Relaxed point defects in AgHF2 (P4/mbm)

Each is one defect in a periodic cell, named by the atoms that it adds and removes. Nearby atoms may have rearranged, and its site needn't be the most stable one. Unless it was free, the lattice is the bulk crystal's, which may come from another functional.

Cd in place of one Ag atom (Ag15CdF32H16, charge +1), loosely relaxed in r2SCAN:
64
Lattice="5.4283 5.4283 -6.0455 5.4283 -5.4283 -6.0455 -5.4283 5.4283 -6.0455" pbc="T T T"
F 4.605 1.884 -13.613
H 5.416 2.684 -13.615
F 6.228 3.487 -13.625
F 3.482 4.62 -13.614
H 2.685 5.439 -13.617
F 1.89 6.253 -13.629
Ag 2.734 2.703 -12.09
Ag 2.705 8.12 -12.091
F 9.068 -0.743 -10.694
F 1.787 0.74 -10.708
F -0.74 1.782 -10.685
F 0.74 9.072 -10.703
F 3.478 -0.799 -10.575
H 2.671 -0.053 -10.632
H 8.189 0.054 -10.635
F 7.377 0.795 -10.587
F 4.606 1.888 -10.564
H 0.055 2.668 -10.626
H 5.417 2.687 -10.573
F 0.791 3.479 -10.582
F 6.23 3.49 -10.575
F 3.482 4.622 -10.561
H 2.681 5.436 -10.575
F 1.887 6.253 -10.583
F -0.792 7.377 -10.571
H -0.057 8.188 -10.627
Ag 5.425 -0.001 -9.07
Ag 2.713 2.714 -9.073
Ag 8.143 2.712 -9.075
Ag 0.002 5.427 -9.075
Ag -0.002 0.005 -8.961
F 6.217 -1.946 -7.568
F 3.539 -0.821 -7.567
H 2.741 -0.01 -7.57
F 1.941 0.807 -7.581
F -0.803 1.94 -7.558
F 4.636 1.946 -7.555
H 0.009 2.743 -7.562
F 0.82 3.543 -7.576
F -1.955 4.632 -7.56
F 1.949 6.224 -7.576
H 5.484 -2.758 -7.509
H 5.374 2.761 -7.513
H -2.762 5.372 -7.514
H 2.76 5.487 -7.515
F 4.682 -3.635 -7.432
F 6.169 3.641 -7.444
F 3.636 4.686 -7.434
F -3.642 6.17 -7.449
Cd 5.423 -5.423 -6.045
Ag 2.722 -2.694 -6.047
Ag 0.002 0.001 -6.038
Ag 5.427 -0.001 -6.049
Ag 2.687 2.723 -6.049
Ag 0 5.427 -6.047
F 3.539 -0.826 -4.519
H 2.742 -0.011 -4.527
F 1.942 0.804 -4.531
F -0.806 1.941 -4.512
H 0.008 2.743 -4.521
F 0.822 3.54 -4.529
Ag 0.002 0.001 -3.146
Ag -2.715 2.716 -3.028
Ag 2.707 2.712 -3.025

Cd in place of one Ag atom (Ag15CdF32H16, charge -1), relaxed in r2SCAN:
64
Lattice="5.4283 5.4283 -6.0455 5.4283 -5.4283 -6.0455 -5.4283 5.4283 -6.0455" pbc="T T T"
Ag 8.088 2.722 -15.12
Ag 2.741 2.817 -15.127
F 4.591 1.914 -13.556
H 5.379 2.723 -13.565
F 6.193 3.533 -13.597
F 3.497 4.619 -13.593
H 2.702 5.402 -13.579
F 1.882 6.231 -13.581
Ag 5.466 0.006 -12.09
Cd 0.238 0.182 -12.091
Ag 2.428 2.19 -12.093
Ag 5.369 5.408 -12.092
Ag 2.722 8.111 -12.087
F 9.013 -0.736 -10.659
F 3.649 -0.911 -10.581
H 8.183 0.054 -10.628
F 7.348 0.825 -10.594
F 4.594 1.913 -10.618
H 5.382 2.723 -10.615
F 6.197 3.533 -10.587
F 0.785 3.551 -10.567
F 3.497 4.617 -10.596
H 2.702 5.4 -10.603
F 1.885 6.232 -10.595
F -0.801 7.361 -10.571
H 0.002 8.15 -10.589
F 0.828 8.955 -10.594
F -0.897 2.009 -10.514
H -0.053 2.798 -10.535
H 2.884 -0.114 -10.322
F 2.119 0.691 -10.063
Ag -0.018 0.036 -9.064
Ag 5.448 0.045 -9.062
Ag 8.092 2.724 -9.065
Ag 2.745 2.815 -9.052
Ag 0.019 5.471 -9.068
F -3.313 6.117 -8.077
H -2.546 5.314 -7.815
F 4.534 -3.423 -7.618
H 5.374 -2.63 -7.6
F 6.209 -1.876 -7.569
F 3.495 -0.731 -7.594
F 4.628 1.936 -7.55
H 0.013 2.714 -7.563
F 0.825 3.532 -7.581
F -1.779 4.522 -7.551
H 2.658 0.093 -7.51
F -0.783 1.911 -7.542
H 5.432 2.724 -7.539
F 6.258 3.53 -7.539
F 3.588 4.695 -7.475
H 2.755 5.482 -7.504
F 1.917 6.25 -7.536
F 1.867 0.861 -7.41
Ag 2.696 -2.601 -6.042
Ag 5.381 -0.005 -6.044
Ag 2.717 2.789 -6.045
F 1.871 0.862 -4.687
H 2.66 0.092 -4.585
F 3.494 -0.735 -4.5
F -0.787 1.914 -4.544
H 0.013 2.714 -4.525
F 0.826 3.53 -4.509
Ag -0.021 0.034 -3.028
